Relaxed structures: P63/mmc Ta4AlC3(0001) on I4/mmm Sm2O2Te(102)

14 cells of Ta4AlC3(0001) on 2 of Sm2O2Te(102), with [5-4-10] along [010]; the film is strained by +4.8% and −3.2% in the plane and −0.4% along its normal. The learned potential PET-MAD placed the film on the substrate, for up to three pairs of terminations. DFT then relaxed up to 6 Å on each side of the interface, with the rest of the substrate held and the rest of the film rigid, and the same atoms of each slab alone.

The interface (14 Al, 42 C, 44 O, 44 Sm, 56 Ta and 22 Te atoms), relaxed in r2SCAN+rVV10:
222
Lattice="7.9828 0 0 0 14.9798 0 0 0 43.2" pbc="T T F"
Sm 1.993 13.075 6.997
Sm 5.984 13.075 6.997
Te 3.976 10.525 7.348
Te 7.968 10.525 7.348
O 3.987 13.971 7.251
O 7.979 13.971 7.251
O 0.002 6.775 7.487
O 3.994 6.775 7.487
Sm 1.994 7.651 8.021
Sm 5.985 7.651 8.021
Sm 0.001 4.845 8.608
Sm 3.993 4.845 8.608
Te 1.984 2.161 8.977
Te 5.976 2.161 8.977
O 1.997 5.758 9.085
O 5.988 5.758 9.085
O 1.993 13.316 9.072
O 5.984 13.316 9.072
Sm 3.988 14.254 9.5
Sm 7.979 14.254 9.5
Sm 1.993 11.31 10.097
Sm 5.984 11.31 10.097
Te 0.014 8.514 10.643
Te 4.005 8.514 10.643
O 3.99 12.274 10.639
O 7.981 12.274 10.639
O 0 4.826 10.763
O 3.992 4.826 10.763
Sm 1.995 5.678 11.335
Sm 5.986 5.678 11.335
Sm 3.99 2.775 11.711
Sm 7.981 2.775 11.711
O 1.996 3.7 12.261
O 5.987 3.7 12.261
O 1.996 11.19 12.261
O 5.987 11.19 12.261
Te 1.996 14.934 12.261
Te 5.987 14.934 12.261
Sm 0 12.151 12.866
Sm 3.991 12.151 12.866
Sm 1.996 9.164 13.343
Sm 5.987 9.164 13.343
O 0 2.636 13.949
O 3.991 2.636 13.949
Te 0 6.381 13.949
Te 3.991 6.381 13.949
O 0 10.126 13.949
O 3.991 10.126 13.949
Sm 1.996 3.598 14.555
Sm 5.987 3.598 14.555
Sm 0 0.611 15.032
Sm 3.991 0.611 15.032
O 1.996 1.573 15.638
O 5.987 1.573 15.638
O 1.996 9.062 15.638
O 5.987 9.062 15.638
Te 1.996 12.807 15.638
Te 5.987 12.807 15.638
Sm 0 10.024 16.244
Sm 3.991 10.024 16.244
Sm 1.996 7.037 16.721
Sm 5.987 7.037 16.721
O 0 0.509 17.327
O 3.991 0.509 17.327
Te 0 4.254 17.327
Te 3.991 4.254 17.327
O 0 7.999 17.327
O 3.991 7.999 17.327
Sm 1.996 1.471 17.932
Sm 5.987 1.471 17.932
Sm 0 13.464 18.41
Sm 3.991 13.464 18.41
O 1.996 6.936 19.015
O 5.987 6.936 19.015
Te 1.996 10.68 19.015
Te 5.987 10.68 19.015
O 1.996 14.425 19.015
O 5.987 14.425 19.015
Sm 4.005 7.874 19.644
Sm 7.979 7.87 19.647
Sm 2.014 4.992 20.336
Sm 6 4.993 20.336
O -0.001 13.417 20.669
O 3.979 13.447 20.692
O 0.017 5.9 20.848
O 4.009 5.928 20.878
Te 4.029 2.155 21.024
Te 0.064 2.141 21.104
Sm 1.983 14.25 21.325
Sm 5.991 14.413 21.259
Sm 4.007 11.263 21.459
Sm 7.932 11.295 21.546
O 6.008 12.331 22.083
Te 1.984 8.491 22.182
O 1.924 12.09 22.204
Te 6.103 8.624 22.31
O 1.994 5.017 22.688
O 6.038 5.066 22.669
Sm 0.028 6.078 23.262
Sm 4.015 6.065 23.289
O 4.103 10.911 23.562
Sm 2.067 3.035 23.789
Sm 6.023 3.184 23.908
Sm 2.042 10.79 24.21
Sm 5.787 12.015 24.273
O 3.983 4.02 24.391
Te 2.486 14.471 24.54
Te 6.566 0.106 24.567
O 7.933 11.567 24.569
O 0.054 4.04 24.745
Ta 3.912 4.112 26.558
Ta 1.006 3.131 26.732
Ta 6.84 5.149 26.701
Ta 7.903 11.529 26.675
Ta 0.512 14.835 26.749
Ta 3.327 0.923 26.802
Ta 1.679 6.288 26.798
Ta 4.513 7.315 26.787
Ta 7.37 8.353 26.794
Ta 2.826 12.684 26.833
Ta 6.175 1.881 26.864
Ta 2.252 9.406 26.909
Ta 5.038 10.47 26.892
Ta 5.652 13.746 26.905
C 1.605 1.309 27.926
C 4.45 2.373 27.94
C 7.299 3.395 27.934
C 2.202 4.472 27.9
C 5.055 5.504 27.871
C 7.904 6.598 27.946
C 1.04 13.019 27.901
C 6.777 0.167 28.026
C 2.79 7.624 27.984
C 5.643 8.716 27.967
C 0.479 9.824 27.97
C 3.326 10.908 28.025
C 6.204 11.941 27.986
C 3.894 14.128 27.983
Ta 7.884 1.634 29.245
Ta 2.746 2.724 29.198
Ta 5.588 3.784 29.186
Ta 0.451 4.839 29.221
Ta 3.317 5.871 29.219
Ta 6.169 6.967 29.219
Ta 1.593 11.265 29.236
Ta 7.338 13.39 29.244
Ta 5.01 0.555 29.265
Ta 1.034 8.031 29.261
Ta 3.893 9.091 29.274
Ta 6.742 10.177 29.253
Ta 4.457 12.331 29.27
Ta 2.179 14.469 29.254
C 3.286 0.936 30.572
C 6.148 2.002 30.574
C 1.014 3.079 30.565
C 3.868 4.126 30.565
C 6.718 5.194 30.564
C 1.592 6.256 30.567
C 4.44 7.32 30.574
C 7.284 8.398 30.575
C 2.155 9.478 30.581
C 5.006 10.55 30.583
C 7.857 11.615 30.582
C 2.722 12.703 30.579
C 5.586 13.765 30.585
C 0.447 14.841 30.576
Ta 6.697 0.22 31.889
Ta 1.565 1.29 31.889
Ta 4.417 2.361 31.889
Ta 7.267 3.43 31.889
Ta 2.136 4.5 31.889
Ta 4.987 5.57 31.889
Ta 7.838 6.64 31.889
Ta 2.706 7.71 31.889
Ta 5.557 8.78 31.889
Ta 0.425 9.85 31.889
Ta 3.276 10.92 31.889
Ta 6.127 11.99 31.889
Ta 0.995 13.06 31.889
Ta 3.846 14.13 31.889
C 4.97 0.585 33.173
C 7.821 1.654 33.173
C 2.69 2.724 33.173
C 5.541 3.795 33.173
C 0.409 4.864 33.173
C 3.26 5.934 33.173
C 6.111 7.004 33.173
C 0.979 8.075 33.173
C 3.83 9.144 33.173
C 6.681 10.214 33.173
C 1.549 11.284 33.173
C 4.4 12.354 33.173
C 7.251 13.424 33.173
C 2.119 14.494 33.173
Ta 3.238 0.956 34.359
Ta 6.089 2.026 34.359
Ta 0.957 3.096 34.359
Ta 3.808 4.166 34.359
Ta 6.659 5.236 34.359
Ta 1.527 6.306 34.359
Ta 4.378 7.376 34.359
Ta 7.229 8.446 34.359
Ta 2.097 9.516 34.359
Ta 4.948 10.586 34.359
Ta 7.799 11.656 34.359
Ta 2.667 12.726 34.359
Ta 5.518 13.796 34.359
Ta 0.387 14.866 34.359
Al 6.642 0.252 36.539
Al 1.51 1.322 36.539
Al 4.362 2.392 36.539
Al 7.212 3.462 36.539
Al 2.081 4.532 36.539
Al 4.932 5.602 36.539
Al 7.783 6.672 36.539
Al 2.651 7.742 36.539
Al 5.502 8.812 36.539
Al 0.37 9.882 36.539
Al 3.221 10.952 36.539
Al 6.072 12.022 36.539
Al 0.94 13.092 36.539
Al 3.791 14.162 36.539

The strained slab of P63/mmc Ta4AlC3(0001) alone (14 Al, 42 C and 56 Ta atoms), relaxed in r2SCAN+rVV10:
112
Lattice="7.9828 0 0 0 14.9798 0 0 0 23.04" pbc="T T F"
Ta 3.358 0.872 6.652
Ta 6.209 1.942 6.652
Ta 1.077 3.012 6.652
Ta 3.929 4.081 6.652
Ta 6.78 5.152 6.652
Ta 1.648 6.221 6.652
Ta 4.499 7.291 6.652
Ta 7.35 8.361 6.652
Ta 2.218 9.432 6.652
Ta 5.069 10.501 6.652
Ta 7.92 11.572 6.652
Ta 2.788 12.641 6.652
Ta 5.639 13.711 6.652
Ta 0.507 14.781 6.652
C 6.758 0.165 7.796
C 1.626 1.234 7.796
C 4.477 2.304 7.796
C 7.328 3.375 7.796
C 2.196 4.444 7.796
C 5.048 5.515 7.796
C 7.898 6.584 7.796
C 2.767 7.654 7.796
C 5.618 8.724 7.796
C 0.486 9.794 7.796
C 3.337 10.864 7.796
C 6.188 11.934 7.796
C 1.056 13.004 7.796
C 3.907 14.074 7.796
Ta 5.026 0.526 9.094
Ta 7.877 1.596 9.094
Ta 2.745 2.666 9.094
Ta 5.596 3.736 9.094
Ta 0.464 4.806 9.094
Ta 3.315 5.876 9.094
Ta 6.166 6.946 9.094
Ta 1.034 8.016 9.094
Ta 3.885 9.086 9.094
Ta 6.736 10.156 9.094
Ta 1.605 11.226 9.094
Ta 4.456 12.296 9.094
Ta 7.306 13.366 9.094
Ta 2.175 14.436 9.094
C 3.294 0.897 10.43
C 6.146 1.967 10.431
C 1.014 3.037 10.43
C 3.865 4.107 10.431
C 6.716 5.177 10.43
C 1.584 6.247 10.431
C 4.435 7.317 10.43
C 7.286 8.387 10.431
C 2.154 9.457 10.43
C 5.005 10.527 10.431
C 7.856 11.597 10.43
C 2.724 12.666 10.431
C 5.575 13.737 10.431
C 0.444 14.807 10.431
Ta 6.694 0.196 11.74
Ta 1.562 1.266 11.74
Ta 4.413 2.336 11.74
Ta 7.264 3.406 11.74
Ta 2.132 4.476 11.74
Ta 4.983 5.546 11.74
Ta 7.834 6.616 11.74
Ta 2.702 7.686 11.74
Ta 5.553 8.756 11.74
Ta 0.422 9.826 11.74
Ta 3.273 10.896 11.74
Ta 6.124 11.966 11.74
Ta 0.992 13.036 11.74
Ta 3.843 14.106 11.74
C 4.967 0.56 13.023
C 7.818 1.63 13.023
C 2.686 2.7 13.023
C 5.537 3.77 13.023
C 0.405 4.84 13.023
C 3.256 5.91 13.023
C 6.107 6.98 13.023
C 0.976 8.05 13.023
C 3.827 9.12 13.023
C 6.678 10.19 13.023
C 1.546 11.26 13.023
C 4.397 12.33 13.023
C 7.248 13.4 13.023
C 2.116 14.47 13.023
Ta 3.234 0.932 14.21
Ta 6.085 2.002 14.21
Ta 0.953 3.072 14.21
Ta 3.804 4.142 14.21
Ta 6.655 5.212 14.21
Ta 1.524 6.282 14.21
Ta 4.375 7.351 14.21
Ta 7.226 8.421 14.21
Ta 2.094 9.491 14.21
Ta 4.945 10.561 14.21
Ta 7.796 11.632 14.21
Ta 2.664 12.701 14.21
Ta 5.515 13.771 14.21
Ta 0.383 14.841 14.21
Al 6.639 0.227 16.389
Al 1.507 1.297 16.389
Al 4.358 2.367 16.389
Al 7.209 3.437 16.389
Al 2.077 4.507 16.389
Al 4.928 5.577 16.389
Al 7.779 6.647 16.389
Al 2.647 7.717 16.389
Al 5.498 8.787 16.389
Al 0.367 9.857 16.389
Al 3.218 10.927 16.389
Al 6.069 11.997 16.389
Al 0.937 13.067 16.389
Al 3.788 14.137 16.389

The interface (14 Al, 42 C, 44 O, 44 Sm, 56 Ta and 22 Te atoms), relaxed in r2SCAN+rVV10:
222
Lattice="7.9828 0 0 0 14.9798 0 0 0 43.2" pbc="T T F"
Sm 1.993 13.075 7.193
Sm 5.984 13.075 7.193
O 3.987 13.971 7.448
O 7.979 13.971 7.448
Te 3.976 10.525 7.545
Te 7.968 10.525 7.545
O 0.002 6.775 7.683
O 3.994 6.775 7.683
Sm 1.994 7.651 8.217
Sm 5.985 7.651 8.217
Sm 0.001 4.845 8.805
Sm 3.993 4.845 8.805
Te 1.984 2.161 9.174
Te 5.976 2.161 9.174
O 1.997 5.758 9.281
O 5.988 5.758 9.281
O 1.993 13.316 9.268
O 5.984 13.316 9.268
Sm 3.988 14.254 9.696
Sm 7.979 14.254 9.696
Sm 1.993 11.31 10.294
Sm 5.984 11.31 10.294
Te 0.014 8.514 10.84
Te 4.005 8.514 10.84
O 3.99 12.274 10.836
O 7.981 12.274 10.836
O 0 4.826 10.96
O 3.992 4.826 10.96
Sm 1.995 5.678 11.532
Sm 5.986 5.678 11.532
Sm 3.99 2.775 11.908
Sm 7.981 2.775 11.908
O 1.996 3.7 12.457
O 5.987 3.7 12.457
O 1.996 11.19 12.457
O 5.987 11.19 12.457
Te 1.996 14.934 12.457
Te 5.987 14.934 12.457
Sm 0 12.151 13.063
Sm 3.991 12.151 13.063
Sm 1.996 9.164 13.54
Sm 5.987 9.164 13.54
O 0 2.636 14.146
O 3.991 2.636 14.146
Te 0 6.381 14.146
Te 3.991 6.381 14.146
O 0 10.126 14.146
O 3.991 10.126 14.146
Sm 1.996 3.598 14.752
Sm 5.987 3.598 14.752
Sm 0 0.611 15.229
Sm 3.991 0.611 15.229
O 1.996 1.573 15.835
O 5.987 1.573 15.835
O 1.996 9.062 15.835
O 5.987 9.062 15.835
Te 1.996 12.807 15.835
Te 5.987 12.807 15.835
Sm 0 10.024 16.44
Sm 3.991 10.024 16.44
Sm 1.996 7.037 16.918
Sm 5.987 7.037 16.918
O 0 0.509 17.523
O 3.991 0.509 17.523
Te 0 4.254 17.523
Te 3.991 4.254 17.523
O 0 7.999 17.523
O 3.991 7.999 17.523
Sm 1.996 1.471 18.129
Sm 5.987 1.471 18.129
Sm 0 13.464 18.606
Sm 3.991 13.464 18.606
O 1.996 6.936 19.212
O 5.987 6.936 19.212
Te 1.996 10.68 19.212
Te 5.987 10.68 19.212
O 1.996 14.425 19.212
O 5.987 14.425 19.212
Sm 3.994 7.898 19.837
Sm 7.98 7.902 19.828
Sm 1.995 4.965 20.354
Sm 5.991 4.966 20.363
Te 3.995 2.138 20.907
Te 7.976 2.174 20.899
O 0.005 5.917 20.942
O 4.027 13.284 20.896
O 7.979 13.285 20.902
O 3.989 5.897 20.959
Sm 2.01 14.177 21.515
Sm 6.002 14.34 21.478
Sm 7.903 11.217 21.94
Sm 4.14 11.278 21.94
Te 2.002 8.582 22.542
Te 5.968 8.585 22.511
O 2.012 12.085 22.543
O 6.038 12.322 22.633
O 1.969 4.937 22.668
O 6.024 4.932 22.666
Sm 4.009 5.914 23.303
Sm 0.005 5.968 23.282
Sm 1.961 2.848 23.543
Sm 6.024 2.908 23.678
Te 4.011 0.123 24.047
Te 0.017 0.253 23.993
O 3.936 3.724 24.215
O 0.064 3.904 24.553
O 7.708 10.986 24.641
Sm 2.069 11.083 24.562
O 4.326 11.452 24.863
Sm 6.251 12.72 24.887
Al 3.853 3.814 26.034
Al 0.259 4.074 26.352
Al 7.569 10.311 26.38
Al 5.781 5.569 26.459
Al 2.787 6.294 26.469
Al 0.066 7.19 26.478
Al 7.887 0.193 26.649
Al 5.783 1.79 26.587
Al 2 2.018 26.572
Al 4.921 8.178 26.569
Al 2.249 8.954 26.613
Al 4.464 11.15 26.636
Al 3.782 14.634 26.658
Al 1.531 12.843 26.751
Ta 5.765 0.059 28.73
Ta 0.048 2.183 28.686
Ta 5.153 3.323 28.732
Ta 2.324 4.309 28.669
Ta 7.454 5.396 28.736
Ta 6.876 8.568 28.723
Ta 1.188 10.728 28.701
Ta 6.318 11.764 28.671
Ta 2.903 1.082 28.832
Ta 4.584 6.478 28.812
Ta 1.742 7.49 28.817
Ta 3.998 9.636 28.802
Ta 3.47 12.877 28.763
Ta 0.587 13.949 28.893
C 6.889 3.62 29.926
C 0.61 8.97 29.946
C 5.769 10.047 29.921
C 0.048 12.143 29.95
C 5.206 13.226 29.925
C 7.456 0.444 29.995
C 4.642 1.497 29.955
C 1.762 2.549 29.959
C 4.026 4.693 29.955
C 1.195 5.715 29.96
C 6.335 6.83 29.965
C 3.465 7.889 30.008
C 2.893 11.107 29.956
C 2.341 14.303 29.995
Ta 6.347 1.848 31.213
Ta 3.499 2.929 31.22
Ta 0.646 3.972 31.204
Ta 5.78 5.061 31.231
Ta 2.914 6.102 31.248
Ta 0.06 7.191 31.244
Ta 5.209 8.268 31.237
Ta 2.346 9.335 31.243
Ta 7.484 10.406 31.203
Ta 4.644 11.469 31.211
Ta 1.789 12.529 31.237
Ta 6.89 13.596 31.239
Ta 4.07 14.666 31.239
Ta 1.21 0.769 31.256
C 5.792 0.065 32.561
C 2.941 1.135 32.561
C 0.09 2.205 32.561
C 5.222 3.275 32.561
C 2.371 4.345 32.561
C 7.503 5.415 32.561
C 4.652 6.485 32.561
C 1.801 7.555 32.561
C 6.933 8.625 32.561
C 4.082 9.695 32.561
C 1.231 10.765 32.561
C 6.362 11.835 32.561
C 3.511 12.905 32.561
C 0.66 13.975 32.561
Ta 7.539 0.445 33.873
Ta 4.688 1.515 33.873
Ta 1.837 2.585 33.873
Ta 6.968 3.655 33.873
Ta 4.117 4.725 33.873
Ta 1.266 5.795 33.873
Ta 6.398 6.865 33.873
Ta 3.547 7.935 33.873
Ta 0.696 9.005 33.873
Ta 5.828 10.075 33.873
Ta 2.977 11.145 33.873
Ta 0.126 12.215 33.873
Ta 5.258 13.285 33.873
Ta 2.407 14.355 33.873
C 1.276 0.809 35.154
C 6.408 1.879 35.154
C 3.557 2.949 35.154
C 0.706 4.019 35.154
C 5.838 5.089 35.154
C 2.986 6.159 35.154
C 0.136 7.229 35.154
C 5.267 8.299 35.154
C 2.416 9.369 35.154
C 7.548 10.439 35.154
C 4.697 11.509 35.154
C 1.846 12.579 35.154
C 6.978 13.649 35.154
C 4.127 14.719 35.154
Ta 5.85 0.104 36.348
Ta 2.999 1.174 36.348
Ta 0.148 2.244 36.348
Ta 5.279 3.313 36.348
Ta 2.428 4.383 36.348
Ta 7.56 5.454 36.348
Ta 4.709 6.524 36.348
Ta 1.858 7.593 36.348
Ta 6.99 8.664 36.348
Ta 4.139 9.733 36.348
Ta 1.288 10.803 36.348
Ta 6.42 11.873 36.348
Ta 3.569 12.943 36.348
Ta 0.718 14.013 36.348

The strained slab of P63/mmc Ta4AlC3(0001) alone (14 Al, 42 C and 56 Ta atoms), relaxed in r2SCAN+rVV10:
112
Lattice="7.9828 0 0 0 14.9798 0 0 0 23.04" pbc="T T F"
Al 1.337 1.022 6.579
Al 6.468 2.092 6.579
Al 3.617 3.162 6.579
Al 0.766 4.232 6.579
Al 5.898 5.303 6.579
Al 3.047 6.373 6.579
Al 0.196 7.442 6.579
Al 5.328 8.511 6.579
Al 2.477 9.582 6.579
Al 7.609 10.652 6.579
Al 4.758 11.721 6.579
Al 1.906 12.793 6.579
Al 7.039 13.862 6.579
Al 4.188 14.933 6.579
Ta 5.927 0.338 8.808
Ta 3.076 1.408 8.808
Ta 0.225 2.478 8.808
Ta 5.357 3.548 8.808
Ta 2.506 4.618 8.808
Ta 7.638 5.688 8.808
Ta 4.786 6.758 8.808
Ta 1.935 7.828 8.808
Ta 7.067 8.898 8.808
Ta 4.216 9.968 8.808
Ta 1.365 11.038 8.808
Ta 6.497 12.108 8.808
Ta 3.646 13.178 8.808
Ta 0.795 14.248 8.808
C 7.661 0.703 10.004
C 4.81 1.773 10.004
C 1.959 2.844 10.004
C 7.09 3.913 10.004
C 4.239 4.983 10.004
C 1.388 6.053 10.004
C 6.52 7.123 10.004
C 3.669 8.193 10.004
C 0.818 9.263 10.004
C 5.95 10.333 10.004
C 3.099 11.403 10.004
C 0.248 12.473 10.004
C 5.38 13.543 10.004
C 2.529 14.613 10.004
Ta 4.257 0 11.28
Ta 1.406 1.071 11.28
Ta 6.538 2.14 11.28
Ta 3.687 3.21 11.28
Ta 0.836 4.28 11.28
Ta 5.968 5.35 11.28
Ta 3.117 6.42 11.28
Ta 0.266 7.49 11.28
Ta 5.397 8.56 11.28
Ta 2.546 9.63 11.28
Ta 7.678 10.7 11.28
Ta 4.827 11.77 11.28
Ta 1.976 12.84 11.28
Ta 7.108 13.91 11.28
C 5.986 0.367 12.604
C 3.135 1.438 12.604
C 0.284 2.507 12.604
C 5.415 3.578 12.604
C 2.564 4.647 12.604
C 7.696 5.717 12.604
C 4.845 6.787 12.604
C 1.994 7.857 12.604
C 7.126 8.927 12.604
C 4.275 9.997 12.604
C 1.424 11.067 12.604
C 6.556 12.137 12.604
C 3.705 13.207 12.604
C 0.854 14.277 12.604
Ta 7.732 0.748 13.916
Ta 4.881 1.817 13.916
Ta 2.03 2.887 13.916
Ta 7.162 3.957 13.916
Ta 4.311 5.027 13.916
Ta 1.46 6.097 13.916
Ta 6.592 7.167 13.916
Ta 3.741 8.237 13.916
Ta 0.89 9.307 13.916
Ta 6.021 10.377 13.916
Ta 3.17 11.447 13.916
Ta 0.32 12.517 13.916
Ta 5.451 13.587 13.916
Ta 2.6 14.657 13.916
C 4.32 0.041 15.198
C 1.469 1.111 15.198
C 6.601 2.181 15.198
C 3.75 3.251 15.198
C 0.899 4.321 15.198
C 6.031 5.391 15.198
C 3.18 6.461 15.198
C 0.329 7.531 15.198
C 5.461 8.601 15.198
C 2.61 9.671 15.198
C 7.742 10.741 15.198
C 4.891 11.811 15.198
C 2.04 12.881 15.198
C 7.171 13.951 15.198
Ta 6.043 0.406 16.391
Ta 3.192 1.476 16.391
Ta 0.341 2.546 16.391
Ta 5.473 3.616 16.391
Ta 2.622 4.686 16.391
Ta 7.754 5.756 16.391
Ta 4.903 6.826 16.391
Ta 2.052 7.896 16.391
Ta 7.183 8.966 16.391
Ta 4.332 10.035 16.391
Ta 1.482 11.105 16.391
Ta 6.613 12.175 16.391
Ta 3.762 13.245 16.391
Ta 0.911 14.315 16.391
